Relaxed structures from a DFT study of interstitial H near the interface of amorphous Al2O3 on amorphous SiO2

They can include metastable forms and reference structures, such as a clean host or a free molecule. Learned potentials proposed many of the starting structures, and made any amorphous part.

A periodic cell (Al104HO296Si70, charge +1), relaxed in HSE06:
471
Lattice="11 11 0 -11 11 0 0 0 24.3453" pbc="T T T"
Al 2.14 8.858 0.026
Al 2.459 19.413 0.022
H 5.391 5.694 0.138
Al -5.619 11.906 0.1
Al 5.363 12.047 0.112
O -6.588 13.342 0.087
Al 2.488 13.922 0.123
Al 2.698 2.826 0.191
Si -3.836 7.32 0.236
O 2.939 17.355 0.191
Si 7.055 7.441 0.264
O -6.726 8.703 0.326
O 3.97 8.876 0.303
O 0.983 13.042 0.335
O 1.176 1.923 0.376
Si -2.047 5.082 0.425
O 2.933 6.153 0.356
Al -5.113 14.533 0.382
Si -2.257 16.158 0.377
O 4.065 13.181 0.493
O -8.495 10.305 0.6
Al 6.044 15.753 0.572
O 2.208 10.546 0.685
Al -0.382 2.761 0.827
Al -10.013 11.192 0.773
Al 0.569 11.388 0.904
Al -0.509 13.89 0.85
O -3.468 15.251 1.023
O 5.956 6.633 1.139
O -1.485 1.526 1.202
O -3.304 4.306 1.163
O -4.899 6.478 1.176
Al -1.144 7.731 1.228
O -2.91 8.247 1.236
O 8.072 8.331 1.238
O -1.362 12.428 1.25
Al -1.191 18.733 1.214
O -1.368 5.989 1.632
O 1.767 8.096 1.613
Al 3.724 10.188 1.592
O -1.594 17.02 1.627
Al -7.091 9.919 1.669
O 5.124 11.245 1.73
O -5.916 11.256 1.728
O 1.972 19.029 1.689
O 2.636 14.708 1.756
O 2.745 3.418 1.856
Al 2.404 17.32 1.909
Al 2.363 6.461 1.957
O -5.542 14.928 2.069
O 5.466 15.068 2.065
Al 4.164 13.949 2.17
O -0.017 3.535 2.383
O -0.123 14.552 2.422
O -10.296 10.846 2.528
O -0.523 8.527 2.606
O 0.515 10.892 2.626
Al -2.441 12.207 2.596
Al 8.539 12.264 2.565
O -0.435 19.464 2.574
O -3.508 10.805 2.703
Al -3.606 9.062 2.806
Al 7.426 9.105 2.826
O 7.5 10.851 2.774
O 1.146 16.553 2.836
Al -5.564 6.743 2.892
Al 5.437 6.814 2.851
O -5.24 8.457 2.863
Al 1.2 9.244 2.894
Al -6.892 14.407 2.94
Al -3.875 15.128 2.905
Al -0.724 16.17 2.937
Al 1.285 20.147 2.888
Al -3.848 4.096 3.003
Al -0.654 5.105 3.015
O 1.307 5.494 3.027
O 5.838 8.475 3.029
O -3.865 13.239 3.013
O 7.12 13.267 3.123
Al 1.541 3.621 3.195
O 3.68 6.513 3.18
O -7.892 9.843 3.224
O 3.028 9.907 3.17
Al 1.504 14.718 3.164
O 3.691 17.409 3.182
Al -5.073 11.882 3.257
Al 5.937 11.878 3.262
O 4.41 13.015 3.634
O -2.286 15.41 3.64
O -2.212 4.36 3.69
O -4.62 5.602 3.912
O -6.494 12.981 3.857
O 1.656 13.024 3.863
O -4.73 16.565 3.865
Al 0.356 0.828 3.951
O -1.346 1.352 3.957
Al 0.303 11.938 4.031
O -1.443 12.329 4.037
O 1.66 2.013 4.067
O -2.652 8.365 4.084
O -2.568 19.405 4.066
O 3.034 4.041 4.27
O -0.809 6.259 4.311
Al -0.83 7.989 4.333
O -0.824 17.232 4.312
Al -0.789 18.961 4.325
O 2.711 15.099 4.433
O 0.96 8.549 4.51
O 0.993 19.512 4.524
Al 3.005 5.803 4.737
Al -7.091 10.207 4.73
Al 3.849 10.297 4.677
O -5.412 10.771 4.652
O 5.532 10.856 4.676
Al 3.051 16.759 4.801
Al 3.133 13.358 4.978
Al -7.813 13.184 5.122
Al -1.904 16.168 5.31
Al -1.57 2.405 5.367
O -0.148 3.435 5.364
Al -1.836 5.181 5.352
O -10.735 10.844 5.464
O 0.236 10.904 5.514
Al -1.632 13.316 5.492
O -0.129 14.182 5.468
O 3.546 8.809 5.605
O 2.965 11.542 5.588
O -7.429 8.734 5.652
O -7.98 11.434 5.674
Al -4.82 16.935 5.706
O 4.358 5.721 5.809
Al -4.76 5.915 5.753
Al -3.118 8.196 5.807
Al 7.888 8.195 5.766
O 4.431 16.685 5.816
O -3.045 17.363 5.918
O -2.988 6.372 5.984
Al 1.861 8.332 5.967
O -2.652 14.629 6.036
Al 1.872 19.288 5.994
O -2.606 3.649 6.065
O 1.969 6.58 6.098
O 6.095 7.721 6.143
O -3.024 10.013 6.118
O 7.977 10.03 6.083
O 2.001 17.553 6.143
O -4.887 7.701 6.177
O -1.169 8.338 6.177
Al -4.488 11.003 6.223
Al 6.505 11.023 6.214
O -1.173 19.293 6.175
Al 9.682 10.441 6.42
Al -1.309 10.395 6.482
Al -9.418 11.092 6.633
Al 1.601 11.143 6.62
O -4.456 12.653 6.561
O 6.597 12.654 6.608
O -0.695 5.505 6.742
O 9.547 12.256 6.687
O -7.518 13.972 6.694
O 3.518 13.962 6.676
O -0.738 16.44 6.697
O -1.563 12.187 6.813
Al -6.261 8.474 6.933
Al 4.727 8.525 6.874
Al -0.039 3.941 7.024
Al -0.031 14.902 7.031
O -4.939 15.578 6.961
O 6.114 15.572 7.009
Al -3.926 14.16 7.128
O 5.599 9.992 7.248
Al 7.133 14.156 7.157
Al 4.314 4.568 7.266
O -5.407 9.974 7.254
Al 4.355 15.527 7.265
O -9.318 9.464 7.38
O 1.696 9.499 7.357
Al -1.183 6.918 7.638
Al -1.178 17.885 7.602
O 1.27 1.447 7.692
O 1.533 4.234 7.673
O 1.269 12.441 7.731
O 1.536 15.212 7.686
Al 1.823 5.947 7.838
Al 1.852 16.911 7.878
O -0.858 10.444 8.214
O 10.097 10.495 8.157
Al 2.516 13.797 8.249
Al -0.492 1.315 8.319
Al 2.497 2.815 8.269
O 3.523 5.874 8.329
O 3.568 16.86 8.321
O -0.877 3.108 8.363
Al -0.494 12.293 8.36
O -0.887 14.092 8.38
O 0.467 6.977 8.464
O -2.248 8.118 8.518
O -6.996 8.743 8.55
O 3.999 8.739 8.508
O 0.456 17.924 8.453
O -2.23 19.105 8.505
O -2.305 16.686 8.721
O -2.28 5.699 8.756
O -3.674 14.298 8.927
Al -8.564 9.366 9.039
Al 2.439 9.373 9.022
Al -5.292 9.612 9.007
Al 5.705 9.592 8.991
O 7.372 14.297 8.955
O -6.766 14.613 8.96
O 4.267 14.603 8.965
Al -2.071 9.704 9.246
Al 8.928 9.701 9.206
Al -2.015 4.05 9.347
O -3.682 10.391 9.323
O 7.315 10.373 9.312
Al -2.046 15.039 9.325
Al -3.26 6.994 9.413
Al -3.252 17.995 9.4
O -4.778 7.916 9.62
O 6.221 7.904 9.61
O -5.946 11.125 9.71
O 5.051 11.092 9.717
Al -5.189 14.642 9.829
Al 5.842 14.641 9.831
O 1.914 2.72 9.944
O 1.945 13.709 9.944
O 2.429 10.846 9.974
O -8.58 10.856 9.962
Al 3.701 5.334 10.13
Al 3.738 16.323 10.116
O 1.776 16.438 10.131
O -0.171 1.027 10.157
O 1.747 5.444 10.165
Al 0.684 6.877 10.246
O -0.166 12.021 10.19
Al 0.677 17.852 10.236
O 1.902 8.202 10.309
O 1.892 19.184 10.304
O -5.401 16.282 10.381
O 5.629 16.286 10.378
Al -4.335 11.648 10.516
Al 6.661 11.624 10.508
O 9.529 9.859 10.807
Al -9.432 12.229 10.818
Al 1.584 12.225 10.823
O -1.205 4.15 10.885
O -1.497 9.868 10.856
O -2.709 12.226 10.913
O 8.287 12.206 10.897
O -1.264 15.152 10.875
O -3.221 6.74 11.14
O 4.001 6.86 11.117
Al -6.977 10.831 11.103
Al 4.025 10.815 11.117
O -5.085 13.409 11.104
O 5.918 13.395 11.097
O -3.221 17.728 11.128
O 4.01 17.851 11.113
Al -5.138 6.965 11.22
Al 5.858 6.958 11.208
O -0.685 7.248 11.175
Si -1.356 11.414 11.213
Si 9.647 11.403 11.18
O -0.685 18.24 11.168
Al 1.503 3.952 11.28
Al 1.547 14.943 11.264
Si 2.934 7.972 11.625
Si 2.942 18.966 11.609
O 3.31 4.147 11.68
O 3.342 15.145 11.671
O -7.298 9.308 11.833
O 3.69 9.309 11.881
O -5.201 10.923 11.937
O 5.804 10.914 11.941
Si -1.945 7.067 12.144
O -7.934 11.96 12.07
O 3.077 11.956 12.08
Si -1.947 18.061 12.136
O 0.93 2.355 12.189
O -3.4 3.966 12.206
O 0.949 13.363 12.193
O -3.42 14.979 12.261
Si -1.822 4.28 12.379
Si -1.838 15.282 12.381
O 0.899 4.949 12.606
Si -4.577 13.959 12.606
Si 6.445 13.951 12.588
O 0.925 15.969 12.558
O -0.819 11.625 12.719
O 10.177 11.608 12.691
O 1.994 7.363 12.766
O -4.982 7.76 12.782
O 6.016 7.758 12.766
O 2.019 18.378 12.771
O -1.742 5.74 13.038
O -1.735 16.742 13.037
O -2.415 8.239 13.143
O -2.421 19.233 13.135
Si -0.23 1.99 13.303
Si 3.693 4.02 13.276
Si -0.209 13.007 13.313
O -5.705 14.861 13.33
O 5.327 14.864 13.319
Si 3.724 15.02 13.269
O -1.277 3.183 13.397
O -1.256 14.199 13.397
Si -4.916 11.24 13.498
Si 6.1 11.238 13.498
O -4.158 12.686 13.512
O 6.864 12.683 13.5
Si 1.659 16.979 13.546
Si 1.638 5.977 13.568
Si -7.768 12.096 13.703
Si 3.251 12.098 13.71
Si -3.913 8.409 13.787
Si 7.08 8.401 13.78
O 3.064 5.301 14.043
O -7.894 13.68 13.994
O 3.134 13.686 13.993
O 3.082 16.3 14.026
O -4.106 10.012 14.105
O 6.903 10.006 14.104
O -6.355 11.488 14.183
O 4.666 11.496 14.19
O -8.871 11.206 14.457
O 2.152 11.215 14.478
O 0.694 17.398 14.745
O 0.135 1.72 14.841
O 0.686 6.416 14.774
O 0.162 12.735 14.852
O 7.007 7.713 15.241
O -3.955 7.727 15.25
Si -9.942 11.638 15.592
Si 1.066 11.635 15.603
Si -0.007 6.526 16.207
O 0.264 10.368 16.152
Si 0.019 17.516 16.184
O 0.261 21.381 16.161
O -1.186 5.436 16.435
O -1.169 16.439 16.424
O -0.607 18.99 16.427
O -0.642 7.996 16.454
Si -4.118 7.842 16.842
Si 6.865 7.835 16.836
O 1.81 12.316 16.839
O -9.175 12.352 16.795
O -5.589 7.307 17.24
O 1.151 6.293 17.296
O 5.416 7.27 17.279
Si -0.282 9.34 17.27
O -3.872 9.415 17.298
O 7.092 9.412 17.273
O 1.185 17.255 17.255
Si -0.295 20.336 17.256
O -3.198 6.716 17.548
O -3.18 17.733 17.531
O -2.822 12.191 17.586
O 8.163 12.176 17.597
O 1.69 3.761 17.714
Si -2.163 5.502 17.733
O 1.732 14.727 17.743
Si -2.13 16.538 17.73
O -2.819 4.001 17.917
O -7.794 8.305 17.914
O -2.776 15.031 17.933
O 3.255 8.333 17.987
O 9.444 9.957 18.028
Si 7.966 10.574 18.05
Si 1.867 2.227 18.124
O -1.521 9.989 18.06
Si -3.006 10.59 18.059
Si 1.875 13.193 18.165
Si 1.863 5.256 18.28
O 3.424 5.687 18.3
Si -6.764 7.111 18.291
Si 4.243 7.094 18.337
Si 1.893 16.24 18.265
O 3.452 16.682 18.287
O 0.749 8.981 18.449
O 0.727 19.995 18.447
Si -2.961 13.535 18.552
Si 8.017 13.514 18.573
O -7.694 13.012 18.837
O 3.304 12.94 18.876
O -1.267 6.023 18.985
Si -8.777 8.992 18.984
O -1.22 17.103 18.957
Si 2.221 8.95 19.053
O 0.763 1.685 19.202
O -8.332 10.505 19.221
O 0.762 12.673 19.25
O -4.445 13.306 19.203
O 6.545 13.27 19.238
O 2.619 10.45 19.411
O 7.277 10.739 19.518
O -3.696 10.783 19.53
O 1.121 5.278 19.732
O 1.139 16.291 19.707
O -1.921 2.462 19.822
O -6.254 7.282 19.838
O -1.917 13.449 19.815
O 4.749 7.202 19.896
Si -7.659 11.787 19.894
Si 3.336 11.759 19.982
Si 6.356 11.925 20.143
Si -4.651 11.965 20.105
O -6.15 11.432 20.211
Si -0.338 5.754 20.276
O 4.848 11.406 20.265
Si -0.307 16.796 20.258
O 2.368 19.13 20.349
O 2.347 7.998 20.366
Si 0.815 1.373 20.807
Si 0.814 12.415 20.862
O -1.265 15.751 21.028
O -1.228 4.707 21.111
Si -7.3 7.538 21.053
Si 3.702 7.492 21.102
Si -1.397 3.136 21.211
O -8.596 12.204 21.171
O 2.396 12.245 21.241
Si -1.391 14.187 21.166
O -0.001 0.085 21.308
O -0.08 6.911 21.343
O -0.035 11.167 21.425
O -0.001 17.87 21.389
O 0.088 2.589 21.572
O -4.352 12.352 21.628
O 0.086 13.667 21.571
O 6.702 12.268 21.651
O 3.44 17.217 21.929
O -6.671 8.667 22.034
O 4.277 8.688 22.016
O 3.513 6.203 22.068
O -1.171 9.029 22.155
O -1.066 19.975 22.207
O -2.427 2.844 22.416
O -2.446 13.911 22.367
Si -0.062 7.913 22.587
Si -0.925 10.538 22.63
Si 10.16 10.514 22.587
Si 0.04 18.868 22.646
O 8.749 11.254 22.81
Si 7.756 12.512 22.823
Si -3.272 12.601 22.757
O 1.446 8.435 22.887
O -2.323 11.327 22.884
O 1.554 19.361 22.929
O 2.514 15.093 23.242
O 2.629 3.988 23.276
Si -5.838 9.072 23.32
Si 4.962 9.219 23.347
Si 3.478 16.367 23.299
Si 3.439 5.339 23.417
O -4.491 8.189 23.434
O -5.539 10.619 23.368
O 5.053 10.791 23.353
O 6.36 8.437 23.574
O 4.997 15.88 23.598
O -2.95 6.139 23.888
O -5.92 15.941 23.852
O -3.028 17.313 23.859
O -0.539 7.372 24.029
O -0.071 21.522 23.987
O -0.206 10.429 24.06
O -4.176 12.964 24.122
O -0.443 18.331 24.09
O -0.939 4.114 24.221
O 6.895 12.758 24.169
O -1.109 15.187 24.223

A periodic cell (Al104HO296Si70, net moment 1 μB), relaxed in HSE06:
471
Lattice="11 11 0 -11 11 0 0 0 24.3453" pbc="T T T"
Al 2.371 8.418 0.055
Al -5.646 12.004 0.127
Al 5.354 12.005 0.129
Al 2.372 19.416 0.054
Al 2.496 2.908 0.152
O 2.87 6.341 0.215
Al 2.496 13.908 0.153
O 2.872 17.339 0.214
Si -3.884 7.418 0.267
Si 7.116 7.418 0.267
O 1.04 1.954 0.377
Si -2.118 5.151 0.425
O -6.827 8.716 0.36
O 4.173 8.717 0.362
O 1.04 12.955 0.378
Si -2.119 16.151 0.424
O -6.925 13.163 0.512
O 4.075 13.163 0.514
O -8.641 10.294 0.608
O 2.358 10.295 0.608
Al -5.016 15.826 0.599
Al 5.985 15.824 0.599
Al -10.144 11.218 0.768
Al 0.854 11.219 0.768
Al -0.491 2.805 0.86
Al -0.491 13.805 0.86
O -3.367 4.354 1.153
O -4.945 6.547 1.192
O 6.054 6.548 1.192
Al -1.159 7.756 1.24
O -1.545 12.519 1.204
O 9.453 12.521 1.203
O -3.368 15.354 1.152
Al -1.159 18.758 1.237
O -2.916 8.304 1.264
O 8.084 8.305 1.263
O -1.456 6.032 1.65
Al -7.182 10.024 1.61
Al 3.817 10.026 1.611
O -1.455 17.034 1.648
O 1.86 7.999 1.705
O -5.869 11.196 1.736
O 5.131 11.197 1.737
O 1.861 18.997 1.704
O 2.633 3.689 1.778
O 2.632 14.692 1.778
Al 2.381 6.321 1.946
Al 2.382 17.319 1.945
O -5.573 15.106 2.087
O 5.427 15.107 2.087
Al -6.834 13.944 2.187
Al 4.165 13.945 2.188
O -0.085 3.542 2.408
O -0.086 14.543 2.408
O -10.388 10.861 2.518
O 0.611 10.861 2.518
O -0.485 8.523 2.606
Al -2.497 12.262 2.582
Al 8.503 12.263 2.582
O -0.485 19.523 2.605
Al -3.594 9.093 2.845
Al 7.406 9.093 2.844
O -3.515 10.836 2.789
O 7.485 10.836 2.789
Al -5.571 6.774 2.931
Al 5.428 6.775 2.932
Al 1.251 9.19 2.884
Al 1.252 20.189 2.882
Al -3.877 4.109 3.006
Al -0.686 5.141 2.998
O 1.186 5.532 2.951
O -5.197 8.457 2.969
O 5.803 8.457 2.97
Al -3.878 15.109 3.006
Al -0.687 16.142 2.996
O 1.185 16.532 2.951
O -3.921 13.269 3.099
O 7.079 13.269 3.1
Al 1.513 3.685 3.203
O 3.682 6.435 3.194
O -7.936 9.875 3.184
O 3.063 9.877 3.185
Al 1.513 14.685 3.203
O 3.682 17.434 3.194
Al -5.081 11.861 3.262
Al 5.919 11.862 3.263
O -6.592 12.986 3.636
O 4.408 12.987 3.638
O -2.249 4.382 3.692
O -2.25 15.384 3.691
Al 0.315 0.875 3.93
O 1.646 1.999 3.907
O -4.641 5.607 3.934
Al 0.314 11.875 3.93
O 1.646 12.999 3.906
O -4.641 16.607 3.934
O -1.406 12.354 3.98
O 9.594 12.354 3.98
O -2.612 8.391 4.095
O 8.388 8.392 4.095
O -0.839 6.263 4.327
Al -0.808 7.991 4.339
O -0.839 17.264 4.327
Al -0.808 18.991 4.338
O 2.761 4.068 4.44
O 2.76 15.068 4.44
O 0.974 8.548 4.522
O 0.974 19.548 4.521
Al -7.142 10.287 4.69
Al 3.858 10.287 4.691
O -5.458 10.835 4.684
O 5.542 10.836 4.685
Al 3.031 5.751 4.787
Al 3.031 16.752 4.788
Al -7.851 13.337 4.995
Al 3.148 13.338 4.995
Al -1.873 5.187 5.349
Al -1.874 16.188 5.348
Al -1.593 2.378 5.414
O -0.137 3.332 5.408
Al -1.594 13.378 5.415
O -0.137 14.331 5.409
O -10.757 10.892 5.459
O 0.242 10.893 5.459
O -7.441 8.805 5.623
O 3.559 8.805 5.624
O -8.015 11.533 5.604
O 2.985 11.533 5.604
O 4.406 5.707 5.826
Al -4.781 5.938 5.764
Al -3.111 8.213 5.806
Al 7.889 8.213 5.806
O 4.406 16.707 5.826
Al -4.781 16.938 5.764
O -3.003 6.387 6.007
Al 1.873 8.327 5.975
O -3.003 17.387 6.007
Al 1.873 19.328 5.975
O -2.628 3.648 6.065
O 1.997 6.588 6.129
O -3.027 10.039 6.11
O 7.973 10.039 6.11
O -2.628 14.648 6.064
O 1.997 17.588 6.129
O -4.895 7.728 6.166
O 6.105 7.728 6.166
O -1.167 8.341 6.186
Al -4.497 11.03 6.227
Al 6.503 11.03 6.228
O -1.167 19.341 6.186
Al -1.311 10.432 6.441
Al 9.689 10.432 6.44
Al -9.412 11.148 6.591
Al 1.587 11.148 6.591
O -4.436 12.666 6.606
O 6.564 12.666 6.607
O -0.707 5.482 6.73
O -1.503 12.237 6.739
O 9.498 12.238 6.738
O -7.476 13.959 6.69
O 3.524 13.96 6.69
O -0.707 16.482 6.729
Al -6.27 8.524 6.895
Al 4.731 8.524 6.895
Al -0.025 3.93 7.025
Al -0.025 14.93 7.025
O -4.904 15.59 7.018
O 6.096 15.59 7.018
Al -3.892 14.167 7.156
Al 7.108 14.167 7.157
Al 4.337 4.546 7.27
O -5.4 9.996 7.262
O 5.6 9.995 7.263
Al 4.337 15.546 7.27
O -9.312 9.513 7.354
O 1.688 9.513 7.354
Al -1.186 6.912 7.617
Al -1.187 17.912 7.617
O 1.265 1.456 7.701
O 1.544 4.232 7.679
O 1.265 12.456 7.702
O 1.544 15.232 7.679
Al 1.84 5.942 7.85
Al 1.839 16.942 7.85
Al 2.513 2.809 8.246
O -0.887 10.485 8.181
O 10.113 10.485 8.181
Al 2.512 13.809 8.246
Al -0.493 1.315 8.329
O 3.544 5.871 8.332
Al -0.494 12.315 8.329
O 3.544 16.87 8.332
O -0.875 3.111 8.373
O -0.875 14.111 8.372
O 0.462 6.963 8.459
O -2.244 8.121 8.514
O -7.005 8.749 8.523
O 3.995 8.749 8.524
O 0.461 17.963 8.46
O -2.244 19.121 8.514
O -2.287 5.702 8.751
O -2.287 16.702 8.75
Al -8.57 9.384 9.017
Al 2.43 9.384 9.017
Al -5.296 9.605 9.003
Al 5.704 9.605 9.003
O -3.642 14.302 8.955
O 7.358 14.303 8.956
O -6.745 14.618 8.976
O 4.254 14.618 8.976
Al -2.073 9.713 9.221
Al 8.927 9.713 9.221
Al -2.023 4.053 9.337
O -3.686 10.386 9.327
O 7.314 10.386 9.327
Al -2.023 15.053 9.336
Al -3.257 7.002 9.41
Al -3.257 18.003 9.411
O -4.782 7.915 9.621
O 6.218 7.915 9.621
O -5.95 11.111 9.72
O 5.05 11.111 9.721
Al -5.168 14.651 9.836
Al 5.832 14.65 9.836
O 1.932 2.722 9.937
O 1.932 13.722 9.937
O -8.578 10.857 9.969
O 2.422 10.857 9.969
Al 3.72 5.33 10.121
Al 3.719 16.331 10.121
O -0.171 1.033 10.169
O 1.757 5.449 10.159
Al 0.68 6.874 10.238
O -0.171 12.033 10.169
O 1.756 16.449 10.159
Al 0.679 17.875 10.238
O 1.895 8.205 10.302
O 1.895 19.205 10.302
O -5.383 16.29 10.392
O 5.617 16.29 10.392
Al -4.339 11.64 10.518
Al 6.661 11.64 10.518
O -1.479 9.869 10.826
O 9.521 9.869 10.826
Al -9.425 12.236 10.811
Al 1.575 12.236 10.811
O -1.237 4.156 10.886
O -2.713 12.218 10.914
O 8.287 12.218 10.915
O -1.236 15.156 10.885
O -3.221 6.744 11.139
O 4.003 6.862 11.115
Al -6.982 10.825 11.111
Al 4.017 10.825 11.111
O -5.083 13.407 11.107
O 5.917 13.407 11.107
O -3.221 17.745 11.139
O 4.003 17.862 11.115
Al -5.142 6.967 11.217
Al 5.858 6.966 11.218
O -0.682 7.25 11.179
Si -1.353 11.414 11.194
Si 9.647 11.414 11.194
O -0.682 18.251 11.18
Al 1.525 3.954 11.269
Al 1.525 14.954 11.269
Si 2.932 7.974 11.613
Si 2.932 18.974 11.613
O 3.325 4.15 11.679
O 3.324 15.15 11.679
O -7.312 9.314 11.866
O 3.689 9.314 11.866
O -5.201 10.921 11.944
O 5.799 10.92 11.944
Si -1.945 7.071 12.144
O -7.925 11.969 12.071
O 3.074 11.969 12.071
Si -1.945 18.071 12.144
O 0.939 2.364 12.184
O -3.414 3.979 12.246
O 0.938 13.364 12.184
O -3.413 14.98 12.244
Si -1.833 4.287 12.384
Si -1.832 15.287 12.383
O 0.91 4.953 12.591
Si -4.568 13.959 12.602
Si 6.431 13.959 12.603
O 0.909 15.953 12.591
O -0.817 11.621 12.702
O 10.183 11.62 12.702
O 2 7.37 12.764
O -4.985 7.763 12.779
O 6.015 7.761 12.781
O 2 18.37 12.763
O -1.74 5.748 13.041
O -1.74 16.748 13.041
O -2.42 8.242 13.145
O -2.42 19.241 13.147
Si -0.218 2.005 13.302
Si 3.704 4.024 13.275
Si -0.219 13.005 13.302
O -5.693 14.863 13.331
O 5.306 14.863 13.332
Si 3.703 15.024 13.275
O -1.269 3.194 13.397
O -1.269 14.194 13.397
Si -4.911 11.243 13.502
Si 6.088 11.242 13.503
O -4.15 12.687 13.512
O 6.849 12.687 13.513
Si 1.645 5.979 13.558
Si 1.644 16.98 13.558
Si -7.761 12.102 13.702
Si 3.238 12.102 13.702
Si -3.919 8.408 13.789
Si 7.08 8.407 13.791
O 3.072 5.306 14.037
O -7.886 13.687 13.996
O 3.113 13.687 13.996
O 3.071 16.306 14.038
O -4.107 10.012 14.112
O 6.892 10.011 14.113
O -6.349 11.497 14.189
O 4.65 11.497 14.189
O -8.866 11.21 14.451
O 2.133 11.21 14.452
O 0.152 1.739 14.84
O 0.687 6.407 14.762
O 0.152 12.74 14.84
O 0.686 17.409 14.761
O -3.977 7.72 15.25
O 7.021 7.721 15.252
Si -9.938 11.641 15.586
Si 1.061 11.642 15.586
O 0.248 10.387 16.141
O 0.25 21.385 16.141
Si -0.007 6.53 16.195
Si -0.008 17.53 16.194
O -1.189 5.446 16.437
O -0.64 8.004 16.42
O -1.189 16.446 16.436
O -0.641 19.003 16.422
Si -4.137 7.839 16.843
Si 6.864 7.839 16.846
O -9.169 12.335 16.797
O 1.83 12.335 16.797
Si -0.305 9.348 17.245
Si -0.304 20.348 17.246
O 1.149 6.293 17.284
O -5.598 7.287 17.258
O 5.403 7.286 17.263
O -3.907 9.415 17.287
O 7.094 9.415 17.29
O 1.148 17.293 17.282
O -3.198 6.728 17.548
O -3.197 17.728 17.55
O -2.843 12.186 17.58
O 8.155 12.188 17.58
O 1.707 3.757 17.679
Si -2.154 5.524 17.744
O 1.703 14.756 17.68
Si -2.154 16.521 17.743
O -2.8 4.017 17.931
O -7.788 8.32 17.93
O 3.211 8.321 17.928
O -2.801 15.014 17.926
O -1.555 9.977 18.026
O 9.447 9.981 18.026
Si 1.873 2.228 18.116
Si -3.035 10.588 18.051
Si 7.965 10.589 18.052
Si 1.871 13.228 18.116
Si 1.86 5.249 18.262
O 3.419 5.69 18.289
Si -6.78 7.107 18.306
Si 4.219 7.109 18.309
Si 1.862 16.249 18.259
O 3.42 16.688 18.281
O 0.723 9 18.425
O 0.724 19.998 18.426
Si -2.985 13.521 18.562
Si 8.016 13.523 18.563
O -7.696 13.009 18.837
O 3.303 13.011 18.838
O -1.256 6.065 18.986
Si -8.79 8.997 18.99
Si 2.209 8.999 18.989
O -1.255 17.055 18.988
O 0.756 1.708 19.191
O -8.367 10.512 19.242
O 2.635 10.513 19.237
O 0.755 12.707 19.191
O -4.468 13.287 19.203
O 6.532 13.291 19.206
O -3.716 10.767 19.521
O 7.285 10.77 19.523
O 1.108 5.248 19.705
O 1.115 16.253 19.705
O -1.939 2.433 19.821
O -1.939 13.434 19.82
O -6.286 7.254 19.859
O 4.711 7.262 19.862
Si -7.667 11.789 19.902
Si 3.334 11.789 19.9
Si -4.661 11.951 20.12
Si 6.34 11.954 20.122
O -6.163 11.409 20.199
O 4.838 11.411 20.199
Si -0.337 5.739 20.279
O 2.336 8.127 20.35
Si -0.331 16.738 20.279
O 2.34 19.124 20.35
Si 0.806 1.397 20.797
Si 0.805 12.388 20.795
H -4.404 16.073 20.825
O -1.282 4.698 21.063
Si -7.339 7.518 21.069
Si 3.656 7.522 21.072
O -1.265 15.692 21.07
Si -1.416 3.127 21.202
O -8.609 12.225 21.17
O 2.391 12.22 21.17
Si -1.415 14.123 21.203
O -0.025 0.117 21.293
O -0.022 11.102 21.284
O -0.023 6.826 21.397
O -0.024 17.831 21.393
O 0.084 2.618 21.556
O -4.364 12.326 21.632
O 6.637 12.328 21.634
O 0.08 13.602 21.562
O 3.361 6.2 21.937
O 3.363 17.198 21.936
O -6.695 8.622 22.056
O 4.299 8.626 22.059
O -1.078 8.973 22.123
O -1.075 19.978 22.118
O -2.427 2.816 22.417
O -2.43 13.818 22.416
Si -0.889 10.51 22.533
Si 10.109 10.514 22.537
Si 0.002 7.867 22.617
Si 0.002 18.87 22.614
O -2.322 11.22 22.719
O 8.674 11.218 22.727
Si -3.285 12.502 22.8
Si 7.715 12.503 22.802
O 1.511 8.347 22.933
O 1.512 19.347 22.932
O 2.486 4.07 23.264
Si 3.419 5.369 23.318
O 2.489 15.068 23.263
Si 3.421 16.367 23.317
Si -5.956 9.152 23.355
Si 5.043 9.153 23.357
O -5.891 10.722 23.373
O 5.111 10.723 23.375
O -4.543 8.374 23.534
O 6.455 8.372 23.533
O -6.051 15.917 23.616
O 4.952 15.916 23.614
O -3.014 6.231 23.897
O -3.015 17.231 23.897
O -0.166 10.52 23.957
O -0.168 21.518 23.962
O -0.528 7.368 24.06
O -0.532 18.371 24.055
O -1.021 4.16 24.235
O -4.12 12.723 24.16
O 6.879 12.728 24.161
O -1.022 15.16 24.235
